Relaxed crystal structures

PtO (P42/mmc), relaxed in PBEsol:
{"group": "P4_2/mmc", "cell": {"a": 3.101, "c": 5.272}, "sites": [["Pt", "2c", 0, 0.5, 0], ["O", "2e", 0, 0, 0.25]]}
